Relaxed structures from a DFT study of Mn on W's site beside a vacancy of S in free-standing monolayer 2H-WS2

They can include metastable forms and reference structures, such as a clean host or a free molecule. Learned potentials proposed many of the starting structures, and made any amorphous part.

A slab (MnS71W35, charge -2, net moment 1 μB), relaxed in r2SCAN+rVV10:
107
Lattice="19.0199 0 0 -9.5099 16.4717 0 0 0 19" pbc="T T F"
S 15.871 1.839 7.926
S 3.169 1.852 7.921
S -1.584 4.558 7.924
S 1.595 4.566 7.921
S 6.318 12.79 7.946
S 9.511 12.804 7.944
S 4.739 15.549 7.94
S 7.898 15.517 7.882
S -7.934 15.552 7.909
S -4.75 15.558 7.942
S 0.011 1.653 7.99
S 6.339 1.84 7.976
S 9.513 1.836 7.992
S 12.689 1.837 7.975
S 4.759 4.582 7.978
S 7.928 4.577 7.998
S 11.1 4.575 7.999
S 14.271 4.574 7.98
S -3.168 7.311 7.976
S 0 7.333 7.951
S 3.17 7.314 7.974
S 6.34 7.319 7.992
S 9.513 7.317 7.999
S 12.684 7.316 7.993
S -4.754 10.06 7.982
S -1.588 10.068 7.973
S 1.582 10.068 7.972
S 4.749 10.056 7.98
S 7.922 10.059 7.981
S 11.098 10.06 7.983
S -6.333 12.805 7.952
S -3.168 12.81 7.971
S -0.004 12.813 7.975
S 3.157 12.805 7.968
S -1.585 15.562 7.976
S 1.579 15.56 7.975
Mn 9.459 16.267 9.311
W -1.481 2.741 9.442
W 1.516 2.752 9.439
W 3.169 0.036 9.473
W 6.327 0 9.528
W 9.509 0 9.544
W 15.855 0.006 9.467
W 14.299 2.74 9.521
W 4.733 2.75 9.521
W -3.143 5.47 9.529
W 0.004 5.481 9.492
W 3.15 5.477 9.528
W -4.745 8.23 9.547
W -1.581 8.232 9.529
W 1.581 8.233 9.528
W 4.746 8.23 9.546
W -6.339 10.99 9.537
W -3.17 10.983 9.538
W -0.003 10.981 9.535
W 3.164 10.98 9.536
W 6.333 10.982 9.535
W 9.509 10.99 9.529
W -4.762 13.734 9.519
W -1.589 13.73 9.536
W 1.582 13.727 9.535
W 4.751 13.725 9.516
W 7.903 13.734 9.481
W -7.92 13.751 9.487
W 3.179 16.469 9.526
W 7.919 2.743 9.553
W 11.109 2.74 9.552
W 6.334 5.49 9.553
W 9.514 5.488 9.562
W 12.694 5.486 9.553
W 7.924 8.238 9.554
W 11.1 8.237 9.554
S -8.033 15.671 10.946
S 3.062 1.844 11.04
S 15.976 1.827 11.033
S 8.004 15.637 10.953
S 6.309 1.826 11.098
S 9.513 1.826 11.111
S 12.72 1.822 11.097
S -1.514 4.507 11.067
S 1.526 4.515 11.068
S 4.73 4.566 11.097
S 7.919 4.571 11.117
S 11.109 4.569 11.117
S 14.299 4.556 11.097
S -3.148 7.298 11.097
S 0.001 7.297 11.076
S 3.151 7.302 11.097
S 6.332 7.322 11.113
S 9.512 7.325 11.118
S 12.692 7.319 11.114
S -4.754 10.071 11.102
S -1.585 10.061 11.096
S 1.58 10.06 11.096
S 4.749 10.068 11.101
S 7.925 10.083 11.101
S 11.093 10.084 11.101
S -6.36 12.847 11.08
S -3.182 12.821 11.092
S -0.003 12.813 11.098
S 3.174 12.817 11.092
S 6.346 12.835 11.079
S 9.506 12.856 11.056
S -4.797 15.574 11.069
S -1.599 15.56 11.098
S 1.595 15.558 11.097
S 4.789 15.566 11.064

A slab (MnS71W35, charge -2, net moment 5 μB), relaxed in r2SCAN+rVV10:
107
Lattice="19.0199 0 0 -9.5099 16.4717 0 0 0 19" pbc="T T F"
S 3.173 1.854 7.921
S 15.844 1.854 7.923
S -1.602 4.612 7.917
S 1.601 4.61 7.918
S -6.313 12.777 7.948
S 6.311 12.777 7.949
S -7.863 15.497 7.88
S -4.721 15.542 7.936
S 4.721 15.542 7.938
S 7.862 15.497 7.881
S 6.342 1.837 7.978
S 9.509 1.834 7.994
S 12.676 1.837 7.979
S 4.757 4.587 7.983
S 7.924 4.576 7.999
S 11.095 4.576 8
S 14.261 4.587 7.984
S -3.173 7.332 7.979
S -0.001 7.348 7.965
S 3.171 7.331 7.979
S 6.337 7.318 7.995
S 9.509 7.314 8
S 12.681 7.318 7.996
S 7.918 10.049 7.986
S 11.1 10.049 7.986
S -4.747 10.058 7.985
S -1.584 10.074 7.979
S 1.582 10.074 7.979
S 4.746 10.058 7.985
S -3.157 12.805 7.975
S -0.001 12.813 7.98
S 3.156 12.805 7.976
S 9.509 12.774 7.951
S -1.577 15.557 7.979
S 1.577 15.558 7.98
S -0.002 1.741 8.122
Mn 9.509 16.121 9.35
W -1.578 2.82 9.444
W 1.575 2.817 9.443
W 3.208 0.018 9.461
W 9.509 0 9.548
W 15.811 0.018 9.464
W 4.735 2.747 9.522
W 14.283 2.746 9.524
W -3.154 5.502 9.537
W -0.001 5.498 9.501
W 3.153 5.501 9.536
W -1.586 8.245 9.538
W 1.584 8.245 9.538
W -6.328 10.978 9.541
W -3.165 10.981 9.544
W -0.001 10.986 9.544
W 3.163 10.981 9.544
W 6.327 10.977 9.542
W 9.509 10.973 9.535
W -4.751 13.723 9.522
W -1.582 13.728 9.542
W 1.581 13.727 9.542
W 4.75 13.723 9.523
W 7.901 13.678 9.492
W 11.118 13.678 9.491
W -3.174 16.466 9.53
W 3.173 16.466 9.531
W 7.918 2.742 9.553
W 11.1 2.742 9.554
W 6.334 5.49 9.555
W 9.509 5.486 9.562
W 12.685 5.491 9.556
W -4.749 8.236 9.553
W 4.747 8.235 9.552
W 7.92 8.231 9.557
W 11.098 8.231 9.557
S 3.072 1.834 11.034
S 15.946 1.834 11.036
S -7.97 15.616 10.97
S 7.969 15.614 10.972
S 6.311 1.825 11.097
S 9.509 1.827 11.113
S 12.706 1.825 11.098
S -1.544 4.559 11.08
S 1.542 4.557 11.078
S 4.733 4.566 11.098
S 7.916 4.569 11.118
S 11.102 4.569 11.119
S 14.286 4.567 11.099
S -3.157 7.319 11.108
S -0.001 7.314 11.085
S 3.156 7.318 11.107
S 6.331 7.319 11.117
S 9.509 7.32 11.12
S 12.687 7.319 11.118
S -4.749 10.069 11.11
S -1.582 10.068 11.107
S 1.581 10.068 11.106
S 4.747 10.069 11.11
S 7.922 10.071 11.106
S 11.097 10.071 11.106
S -6.34 12.82 11.091
S -3.174 12.818 11.098
S -0.001 12.815 11.107
S 3.172 12.818 11.099
S 6.338 12.819 11.091
S 9.51 12.821 11.067
S -4.78 15.565 11.073
S -1.594 15.558 11.103
S 1.593 15.558 11.103
S 4.778 15.564 11.075

A slab (MnS71W35, charge -2, net moment 3 μB), relaxed in HSE06:
107
Lattice="18.9535 0 0 -9.4768 16.4142 0 0 0 19" pbc="T T F"
S 0 1.786 7.905
S 3.158 1.837 7.903
S 15.796 1.836 7.903
S -1.597 4.588 7.893
S 1.598 4.588 7.893
S 0 7.327 7.941
S -7.89 15.465 7.901
S -4.729 15.494 7.94
S 4.729 15.494 7.94
S 7.89 15.464 7.9
S 6.316 1.831 7.967
S 9.477 1.829 7.984
S 12.638 1.831 7.967
S 4.743 4.568 7.966
S 7.898 4.561 7.99
S 11.057 4.561 7.99
S 14.212 4.568 7.966
S -3.162 7.304 7.966
S 3.163 7.304 7.966
S 6.317 7.294 7.989
S 9.477 7.29 7.996
S 12.637 7.294 7.989
S -4.736 10.027 7.981
S -1.58 10.043 7.97
S 1.58 10.043 7.97
S 4.736 10.027 7.981
S 7.893 10.017 7.987
S 11.061 10.017 7.987
S -6.306 12.748 7.952
S 6.306 12.747 7.953
S 9.477 12.732 7.958
S -3.154 12.765 7.971
S 0 12.773 7.974
S 3.154 12.765 7.972
S -1.577 15.506 7.972
S 1.577 15.506 7.972
W -1.515 2.768 9.387
W 1.516 2.768 9.387
Mn 9.477 16.324 9.39
W 3.159 0.024 9.457
W 6.307 0 9.517
W 9.477 0.002 9.534
W 12.647 0 9.517
W 15.795 0.023 9.457
W 4.711 2.74 9.502
W 7.889 2.733 9.539
W 11.065 2.733 9.539
W 14.243 2.74 9.502
W -3.142 5.47 9.51
W 0 5.476 9.465
W 3.143 5.471 9.51
W 6.309 5.469 9.54
W 12.645 5.469 9.54
W -4.73 8.205 9.539
W -1.576 8.212 9.518
W 1.577 8.212 9.518
W 4.73 8.205 9.54
W 7.893 8.201 9.55
W 11.061 8.201 9.55
W -6.309 10.944 9.536
W -3.156 10.945 9.533
W 0 10.949 9.53
W 3.157 10.945 9.534
W 6.31 10.944 9.537
W 9.477 10.933 9.536
W 7.895 13.641 9.496
W 11.059 13.641 9.496
W -4.742 13.68 9.516
W -1.58 13.683 9.53
W 1.58 13.683 9.531
W 4.742 13.68 9.516
W 9.477 5.467 9.551
S 3.04 1.839 11.005
S 15.915 1.839 11.005
S -1.52 4.508 11.028
S 1.52 4.508 11.028
S -7.971 15.577 10.963
S 7.971 15.576 10.963
S 6.28 1.823 11.076
S 9.477 1.822 11.094
S 12.674 1.822 11.077
S 4.708 4.547 11.076
S 14.246 4.547 11.076
S 7.887 4.552 11.101
S 11.068 4.552 11.101
S -3.138 7.281 11.083
S 0 7.275 11.056
S 3.139 7.281 11.083
S 6.305 7.29 11.102
S 9.477 7.292 11.107
S 12.649 7.29 11.101
S -4.731 10.032 11.095
S -1.576 10.029 11.086
S 1.576 10.029 11.086
S 4.732 10.032 11.096
S 7.892 10.033 11.098
S 11.062 10.033 11.098
S -6.323 12.783 11.083
S -3.165 12.776 11.084
S 0 12.772 11.089
S 3.165 12.776 11.084
S 6.323 12.783 11.083
S 9.477 12.773 11.07
S -4.777 15.522 11.054
S -1.592 15.509 11.084
S 1.592 15.509 11.084
S 4.777 15.522 11.054

A slab (MnS71W35, charge -2, net moment 5 μB), relaxed in HSE06:
107
Lattice="18.9535 0 0 -9.4768 16.4142 0 0 0 19" pbc="T T F"
S 3.172 1.849 7.917
S 15.781 1.849 7.917
S -1.602 4.597 7.911
S 1.602 4.596 7.912
S -7.835 15.44 7.884
S 7.836 15.44 7.885
S -4.705 15.488 7.94
S 4.705 15.488 7.941
S 6.324 1.831 7.979
S 9.476 1.828 7.995
S 12.629 1.831 7.979
S 4.744 4.574 7.982
S 7.898 4.561 8.001
S 11.055 4.561 8.001
S 14.208 4.574 7.982
S -3.163 7.307 7.979
S 0 7.325 7.96
S 3.162 7.307 7.979
S 6.317 7.293 7.998
S 9.477 7.289 8.004
S 12.636 7.293 7.998
S -4.73 10.022 7.988
S -1.578 10.04 7.98
S 1.578 10.039 7.98
S 4.73 10.022 7.988
S 7.89 10.013 7.991
S 11.063 10.013 7.991
S -6.289 12.731 7.951
S 6.289 12.731 7.952
S 9.477 12.725 7.959
S -3.146 12.76 7.978
S 0 12.768 7.983
S 3.146 12.76 7.979
S -1.571 15.503 7.981
S 1.571 15.503 7.981
S 0 1.776 8.051
W -1.571 2.802 9.424
W 1.569 2.8 9.423
Mn 9.477 16.087 9.36
W 3.196 0.026 9.458
W 9.477 0 9.545
W 15.758 0.026 9.458
W 4.722 2.74 9.517
W 14.231 2.74 9.516
W -3.145 5.482 9.529
W 0 5.478 9.487
W 3.144 5.482 9.529
W -4.731 8.206 9.55
W -1.579 8.215 9.532
W 1.579 8.215 9.533
W -6.304 10.938 9.541
W -3.153 10.942 9.542
W 0 10.947 9.541
W 3.153 10.942 9.543
W 6.303 10.937 9.541
W 9.477 10.931 9.536
W 7.872 13.622 9.493
W 11.082 13.622 9.493
W -4.735 13.674 9.52
W -1.576 13.68 9.54
W 1.576 13.68 9.54
W 4.734 13.674 9.521
W -3.161 16.409 9.527
W 3.161 16.409 9.527
W 7.892 2.734 9.551
W 11.061 2.734 9.551
W 6.313 5.472 9.553
W 9.477 5.468 9.561
W 12.64 5.472 9.552
W 4.731 8.206 9.55
W 7.893 8.201 9.557
W 11.06 8.201 9.557
S 3.066 1.833 11.022
S 15.887 1.833 11.022
S -7.938 15.555 10.972
S 7.937 15.554 10.972
S 6.29 1.82 11.089
S 9.477 1.821 11.106
S 12.663 1.82 11.089
S -1.535 4.535 11.058
S 1.535 4.534 11.058
S 4.716 4.552 11.09
S 7.889 4.554 11.113
S 11.064 4.554 11.112
S 14.237 4.552 11.089
S -3.143 7.29 11.098
S 0 7.282 11.073
S 3.143 7.29 11.099
S 6.309 7.293 11.112
S 9.477 7.294 11.116
S 12.645 7.293 11.112
S -4.73 10.032 11.105
S -1.576 10.03 11.099
S 1.575 10.03 11.099
S 4.73 10.032 11.105
S 7.893 10.034 11.102
S 11.061 10.034 11.102
S -6.313 12.772 11.088
S -3.162 12.773 11.092
S 0 12.77 11.1
S 3.162 12.773 11.092
S 6.313 12.773 11.088
S 9.477 12.772 11.062
S -4.765 15.514 11.064
S -1.588 15.505 11.096
S 1.588 15.505 11.096
S 4.765 15.514 11.064

A slab (MnS71W35, charge +2, net moment 3 μB), relaxed in HSE06:
107
Lattice="18.9535 0 0 -9.4768 16.4142 0 0 0 19" pbc="T T F"
S 15.788 1.829 7.935
S 3.167 1.851 7.939
S -1.61 4.625 7.911
S 1.614 4.595 7.926
S -7.834 15.431 7.877
S 7.84 15.437 7.9
S -4.707 15.493 7.946
S 4.694 15.481 7.938
S 6.325 1.84 7.976
S 9.475 1.832 7.989
S 12.628 1.841 7.974
S 4.752 4.571 7.988
S 7.9 4.565 8
S 11.053 4.564 7.999
S 14.2 4.572 7.983
S -3.17 7.311 7.987
S 0.002 7.314 7.977
S 3.169 7.306 7.986
S 6.322 7.293 7.998
S 9.476 7.287 8.001
S 12.631 7.295 7.996
S -4.734 10.021 7.987
S -1.579 10.037 7.983
S 1.579 10.036 7.983
S 4.733 10.018 7.988
S 7.892 10.009 7.987
S 11.06 10.008 7.987
S -6.289 12.725 7.954
S 6.29 12.723 7.955
S 9.477 12.723 7.952
S -3.147 12.761 7.976
S -0.001 12.767 7.981
S 3.146 12.758 7.977
S -1.573 15.508 7.979
S 1.569 15.507 7.98
S -0.009 1.709 8.222
Mn 9.515 16.06 9.347
W -1.593 2.874 9.439
W 3.178 0.003 9.471
W 6.315 0.009 9.528
W 9.475 0.007 9.544
W 12.638 0.01 9.526
W 4.734 2.74 9.531
W 14.228 2.739 9.523
W 1.594 2.833 9.465
W -3.162 5.481 9.542
W 0.002 5.461 9.511
W 3.158 5.482 9.546
W -1.582 8.216 9.541
W 1.584 8.213 9.541
W -3.158 10.943 9.544
W 0 10.946 9.544
W 3.158 10.942 9.545
W 6.312 10.929 9.543
W 9.477 10.928 9.537
W 12.64 10.931 9.542
W -7.87 13.644 9.491
W 7.871 13.646 9.492
W -4.736 13.675 9.522
W -1.578 13.683 9.539
W 1.576 13.681 9.539
W 4.736 13.673 9.522
W 6.27 16.396 9.47
W 7.895 2.738 9.552
W 11.056 2.735 9.551
W 6.319 5.474 9.559
W 9.477 5.47 9.563
W 12.636 5.476 9.556
W 4.74 8.204 9.555
W 7.898 8.201 9.559
W 11.055 8.2 9.559
W 14.211 8.208 9.555
S 3.076 1.832 11.046
S 15.896 1.83 11.03
S -7.929 15.542 10.987
S 7.93 15.557 10.966
S 6.302 1.822 11.1
S 9.476 1.823 11.111
S 12.656 1.826 11.094
S -1.554 4.563 11.092
S 1.555 4.556 11.091
S 4.732 4.554 11.103
S 7.895 4.556 11.12
S 11.06 4.555 11.117
S 14.223 4.552 11.099
S -3.155 7.299 11.106
S 0.001 7.285 11.084
S 3.154 7.299 11.11
S 6.317 7.295 11.121
S 9.476 7.292 11.123
S 12.637 7.296 11.121
S -4.736 10.034 11.11
S -1.578 10.034 11.105
S 1.578 10.033 11.105
S 4.734 10.031 11.11
S 7.897 10.032 11.109
S 11.056 10.032 11.108
S -6.316 12.769 11.086
S -3.163 12.775 11.095
S -0.001 12.772 11.102
S 3.161 12.773 11.096
S 6.317 12.768 11.087
S 9.479 12.776 11.062
S -4.757 15.512 11.067
S -1.588 15.509 11.097
S 1.586 15.509 11.095
S 4.743 15.505 11.074

A slab (MnS71W35, charge +2, net moment 1 μB), relaxed in rev-vdW-DF2:
107
Lattice="19.0394 0 0 -9.5197 16.4886 0 0 0 19" pbc="T T F"
S 3.147 1.849 7.891
S 6.338 1.839 7.941
S 12.703 1.839 7.946
S 15.891 1.848 7.897
S -1.6 4.557 7.903
S 1.599 4.557 7.901
S 4.759 4.573 7.942
S 14.281 4.572 7.947
S -3.176 7.317 7.944
S -0.001 7.319 7.93
S 3.176 7.318 7.941
S -4.765 10.067 7.946
S -1.592 10.071 7.94
S 1.592 10.072 7.94
S 4.765 10.068 7.945
S 7.932 10.069 7.945
S 11.107 10.069 7.946
S -6.353 12.821 7.923
S -3.174 12.822 7.934
S 0.001 12.821 7.938
S 3.174 12.823 7.936
S 6.353 12.822 7.925
S 9.519 12.812 7.92
S -7.99 15.581 7.9
S -4.773 15.57 7.921
S -1.591 15.577 7.938
S 1.593 15.577 7.94
S 4.773 15.571 7.925
S 7.988 15.581 7.903
S -0.001 1.726 7.951
S 9.521 1.832 7.95
S 7.931 4.579 7.955
S 11.11 4.579 7.957
S 6.35 7.323 7.952
S 9.52 7.319 7.957
S 12.69 7.322 7.955
W 1.537 2.73 9.446
Mn 9.52 16.438 9.371
W 3.125 0.01 9.465
W 6.327 0.004 9.506
W 12.712 0.004 9.511
W 15.914 0.01 9.47
W -1.537 2.731 9.45
W 4.73 2.737 9.512
W 7.928 2.745 9.525
W 11.111 2.745 9.528
W 14.31 2.737 9.518
W -3.165 5.48 9.517
W 0 5.46 9.483
W 3.165 5.48 9.513
W 6.337 5.489 9.528
W 9.52 5.488 9.534
W 12.702 5.489 9.532
W -1.583 8.232 9.512
W 1.583 8.233 9.511
W 4.759 8.235 9.523
W 7.935 8.243 9.53
W 11.104 8.243 9.531
W 14.281 8.235 9.526
W -6.351 10.999 9.517
W -3.18 10.992 9.515
W 0 10.985 9.513
W 3.18 10.992 9.516
W 6.351 10.999 9.517
W 9.52 10.993 9.515
W -4.774 13.739 9.5
W -1.589 13.742 9.511
W 1.589 13.742 9.513
W 4.774 13.739 9.503
W -7.945 13.762 9.483
W 7.945 13.762 9.485
W 0 16.484 9.519
S 3.076 1.821 11.048
S -8.049 15.679 10.967
S 8.051 15.678 10.97
S 6.322 1.825 11.088
S 9.519 1.823 11.1
S 12.717 1.825 11.093
S 15.965 1.821 11.053
S -1.544 4.515 11.058
S 1.546 4.514 11.055
S 4.742 4.564 11.093
S 7.924 4.572 11.106
S 11.113 4.573 11.108
S 14.298 4.564 11.098
S -3.16 7.314 11.094
S 0.001 7.294 11.077
S 3.161 7.313 11.091
S 6.344 7.325 11.104
S 9.519 7.324 11.109
S 12.695 7.326 11.106
S -4.764 10.078 11.095
S -1.589 10.07 11.088
S 1.589 10.069 11.088
S 4.763 10.077 11.094
S 7.933 10.085 11.098
S 11.106 10.086 11.099
S -3.183 12.832 11.084
S -0.001 12.822 11.087
S 3.183 12.831 11.086
S 9.521 12.849 11.072
S -6.368 12.853 11.079
S 6.369 12.852 11.081
S -4.808 15.582 11.06
S -1.603 15.574 11.086
S 1.601 15.573 11.089
S 4.807 15.581 11.064

A slab (MnS71W35, charge +1, net moment 2 μB), relaxed in rev-vdW-DF2:
107
Lattice="19.0394 0 0 -9.5197 16.4886 0 0 0 19" pbc="T T F"
S 6.344 1.842 7.943
S 12.697 1.842 7.947
S 3.167 1.854 7.901
S 15.872 1.854 7.905
S -1.608 4.582 7.899
S 1.607 4.582 7.897
S -3.181 7.324 7.947
S 0 7.329 7.934
S 3.18 7.325 7.945
S -4.762 10.068 7.949
S -1.589 10.075 7.942
S 1.589 10.075 7.942
S 4.762 10.069 7.949
S 7.932 10.062 7.948
S 11.107 10.062 7.948
S -6.34 12.807 7.922
S -3.172 12.822 7.937
S 0.001 12.827 7.942
S 3.173 12.823 7.939
S 6.339 12.808 7.924
S 9.519 12.799 7.919
S -7.958 15.545 7.885
S 7.956 15.545 7.887
S -4.766 15.574 7.923
S -1.588 15.579 7.943
S 1.589 15.579 7.945
S 4.767 15.574 7.927
S 9.521 1.838 7.957
S 4.766 4.582 7.952
S 7.934 4.581 7.962
S 11.106 4.58 7.964
S 14.274 4.581 7.956
S 6.35 7.323 7.957
S 9.52 7.321 7.963
S 12.69 7.322 7.959
S -0.001 1.705 8.084
Mn 9.52 16.314 9.352
W 3.135 0.011 9.466
W 6.333 0.006 9.51
W 9.52 0.001 9.524
W 12.707 0.006 9.514
W 15.904 0.011 9.47
W 4.745 2.743 9.516
W 7.927 2.747 9.532
W 11.113 2.747 9.535
W 14.294 2.743 9.52
W -1.573 2.786 9.453
W 1.573 2.786 9.45
W -3.165 5.491 9.524
W 0 5.471 9.487
W 3.164 5.49 9.521
W 6.345 5.495 9.535
W 9.52 5.492 9.541
W 12.695 5.494 9.538
W -1.589 8.239 9.515
W 1.589 8.239 9.514
W 4.76 8.239 9.528
W 7.932 8.241 9.535
W 11.107 8.241 9.535
W 14.279 8.239 9.53
W -3.175 10.993 9.518
W 0 10.991 9.516
W 3.175 10.993 9.518
W 6.351 10.992 9.52
W 9.52 10.987 9.516
W 12.688 10.992 9.519
W -7.93 13.741 9.48
W -4.77 13.74 9.502
W -1.591 13.744 9.515
W 1.591 13.744 9.516
W 4.77 13.74 9.505
W 7.93 13.742 9.481
S -8.032 15.647 10.967
S 8.034 15.646 10.969
S 3.083 1.837 11.052
S 6.325 1.825 11.097
S 9.519 1.827 11.105
S 12.713 1.825 11.101
S 15.957 1.837 11.056
S -1.549 4.545 11.078
S 1.55 4.545 11.076
S 4.747 4.57 11.097
S 7.928 4.574 11.113
S 11.11 4.574 11.115
S 14.292 4.571 11.101
S -3.164 7.322 11.099
S 0 7.305 11.076
S 3.165 7.321 11.097
S 6.342 7.327 11.111
S 9.519 7.327 11.114
S 12.697 7.328 11.113
S -4.761 10.081 11.097
S -1.586 10.074 11.091
S 1.586 10.073 11.091
S 4.761 10.08 11.097
S 7.935 10.082 11.101
S 11.105 10.083 11.101
S -6.359 12.842 11.08
S -3.183 12.832 11.087
S -0.001 12.827 11.089
S 3.183 12.832 11.089
S 6.36 12.841 11.082
S 9.521 12.843 11.066
S -4.802 15.586 11.062
S -1.6 15.575 11.09
S 1.598 15.575 11.092
S 4.802 15.585 11.066

A slab (MnS71W35, net moment 1 μB), relaxed in rev-vdW-DF2:
107
Lattice="19.0394 0 0 -9.5197 16.4886 0 0 0 19" pbc="T T F"
S 0 1.709 7.915
S 6.34 1.841 7.943
S 12.7 1.841 7.943
S 3.152 1.851 7.898
S 15.887 1.85 7.899
S -1.593 4.556 7.893
S 1.594 4.557 7.893
S 4.761 4.579 7.946
S 14.279 4.578 7.946
S -3.176 7.318 7.941
S 0 7.331 7.922
S 3.177 7.318 7.941
S -4.763 10.072 7.947
S -1.589 10.076 7.939
S 1.589 10.077 7.939
S 4.763 10.072 7.947
S 7.933 10.071 7.948
S 11.107 10.071 7.948
S -6.346 12.823 7.923
S -3.173 12.825 7.937
S 0 12.828 7.942
S 3.173 12.825 7.937
S 6.346 12.823 7.923
S 9.52 12.817 7.914
S -7.974 15.582 7.89
S -4.762 15.575 7.917
S -1.587 15.58 7.943
S 1.587 15.58 7.943
S 4.762 15.575 7.917
S 7.974 15.582 7.89
S 9.52 1.84 7.957
S 7.932 4.581 7.962
S 11.107 4.581 7.962
S 6.348 7.325 7.957
S 9.52 7.325 7.962
S 12.692 7.325 7.957
Mn 9.519 16.427 9.338
W -1.501 2.733 9.431
W 1.501 2.734 9.43
W 3.141 0.018 9.458
W 6.332 0.006 9.509
W 9.52 0.003 9.523
W 12.708 0.006 9.509
W 15.899 0.017 9.459
W 4.733 2.745 9.508
W 7.924 2.746 9.531
W 11.116 2.746 9.532
W 14.307 2.745 9.509
W -3.156 5.475 9.509
W 0 5.47 9.472
W 3.156 5.475 9.509
W 6.339 5.493 9.532
W 9.52 5.494 9.539
W 12.701 5.493 9.532
W -4.755 8.239 9.525
W -1.586 8.236 9.508
W 1.586 8.236 9.508
W 4.755 8.239 9.525
W 7.932 8.246 9.533
W 11.108 8.246 9.533
W -6.351 11.002 9.516
W -3.175 10.994 9.515
W 0 10.992 9.513
W 3.175 10.994 9.516
W 6.351 11.002 9.516
W 9.52 11.002 9.513
W -4.77 13.748 9.5
W -1.591 13.745 9.514
W 1.59 13.745 9.515
W 4.77 13.748 9.5
W -7.942 13.766 9.474
W 7.942 13.766 9.474
S -8.051 15.693 10.944
S 8.051 15.692 10.945
S 3.059 1.834 11.038
S 15.98 1.833 11.039
S 6.315 1.828 11.093
S 9.52 1.83 11.103
S 12.725 1.828 11.093
S -1.528 4.511 11.054
S 1.528 4.511 11.054
S 4.735 4.566 11.093
S 7.925 4.576 11.11
S 11.115 4.576 11.11
S 14.304 4.566 11.093
S -3.157 7.308 11.088
S 0 7.298 11.067
S 3.157 7.308 11.088
S 6.339 7.328 11.106
S 9.52 7.332 11.11
S 12.701 7.328 11.106
S -4.762 10.083 11.093
S -1.586 10.07 11.086
S 1.586 10.07 11.086
S 4.761 10.082 11.093
S 7.935 10.092 11.097
S 11.105 10.092 11.096
S -3.185 12.834 11.084
S 0 12.827 11.087
S 3.185 12.834 11.084
S -6.368 12.859 11.074
S 6.368 12.859 11.074
S 9.52 12.863 11.064
S -4.805 15.59 11.061
S -1.6 15.577 11.089
S 1.6 15.577 11.09
S 4.804 15.589 11.061

A slab (MnS71W35, charge -1, net moment 2 μB), relaxed in rev-vdW-DF2:
107
Lattice="19.0394 0 0 -9.5197 16.4886 0 0 0 19" pbc="T T F"
S -0.001 1.669 7.948
S 3.173 1.849 7.889
S 6.346 1.841 7.942
S 12.694 1.841 7.944
S 15.866 1.848 7.891
S -1.592 4.551 7.903
S 1.591 4.552 7.902
S 4.763 4.584 7.947
S 14.276 4.583 7.949
S -3.174 7.316 7.95
S 0 7.323 7.934
S 3.173 7.316 7.949
S -1.587 10.071 7.948
S 1.587 10.071 7.948
S -6.339 12.82 7.929
S -3.169 12.819 7.942
S 0 12.822 7.947
S 3.168 12.82 7.943
S 6.339 12.821 7.93
S 9.519 12.83 7.929
S -7.946 15.569 7.886
S -4.751 15.57 7.914
S -1.584 15.575 7.944
S 1.584 15.575 7.945
S 4.751 15.57 7.916
S 7.945 15.57 7.887
S 9.52 1.839 7.958
S 7.933 4.585 7.964
S 11.106 4.584 7.965
S 6.347 7.33 7.963
S 9.52 7.331 7.969
S 12.692 7.329 7.964
S -4.76 10.07 7.956
S 4.759 10.071 7.956
S 7.933 10.078 7.957
S 11.106 10.078 7.957
W -1.528 2.713 9.427
W 1.527 2.713 9.426
Mn 9.52 16.36 9.35
W 3.171 0.033 9.457
W 6.338 0.002 9.508
W 9.519 0 9.524
W 12.701 0.001 9.51
W 15.867 0.033 9.459
W 4.74 2.748 9.505
W 7.926 2.747 9.531
W 11.113 2.747 9.533
W 14.299 2.748 9.507
W -3.155 5.473 9.515
W 0 5.464 9.485
W 3.154 5.473 9.513
W 6.34 5.496 9.534
W 9.52 5.497 9.542
W 12.699 5.496 9.536
W -4.753 8.238 9.532
W -1.584 8.233 9.518
W 1.583 8.232 9.517
W 4.752 8.238 9.532
W 7.931 8.25 9.539
W 11.108 8.25 9.539
W -6.347 11.002 9.524
W -3.171 10.991 9.523
W 0 10.988 9.522
W 3.171 10.991 9.524
W 6.346 11.002 9.525
W 9.519 11.01 9.522
W -4.763 13.746 9.505
W -1.588 13.742 9.519
W 1.587 13.742 9.519
W 4.762 13.745 9.506
W -7.925 13.771 9.483
W 7.924 13.771 9.483
S 3.079 1.835 11.046
S 15.96 1.834 11.047
S -8.019 15.687 10.959
S 8.02 15.687 10.96
S 6.319 1.828 11.091
S 9.519 1.829 11.103
S 12.719 1.827 11.093
S -1.534 4.495 11.058
S 1.534 4.495 11.057
S 4.738 4.566 11.093
S 7.925 4.576 11.111
S 11.113 4.577 11.111
S 14.301 4.567 11.095
S -3.156 7.302 11.097
S 0 7.291 11.077
S 3.156 7.302 11.096
S 6.339 7.329 11.11
S 9.519 7.334 11.114
S 12.7 7.329 11.111
S -4.758 10.081 11.1
S -1.585 10.066 11.095
S 1.584 10.066 11.095
S 4.758 10.08 11.1
S 7.935 10.097 11.103
S 11.105 10.097 11.103
S -3.18 12.832 11.09
S -0.001 12.824 11.094
S 3.179 12.831 11.091
S -6.359 12.859 11.082
S 6.359 12.858 11.083
S 9.52 12.877 11.067
S -4.793 15.59 11.064
S -1.598 15.576 11.091
S 1.597 15.575 11.092
S 4.793 15.589 11.066
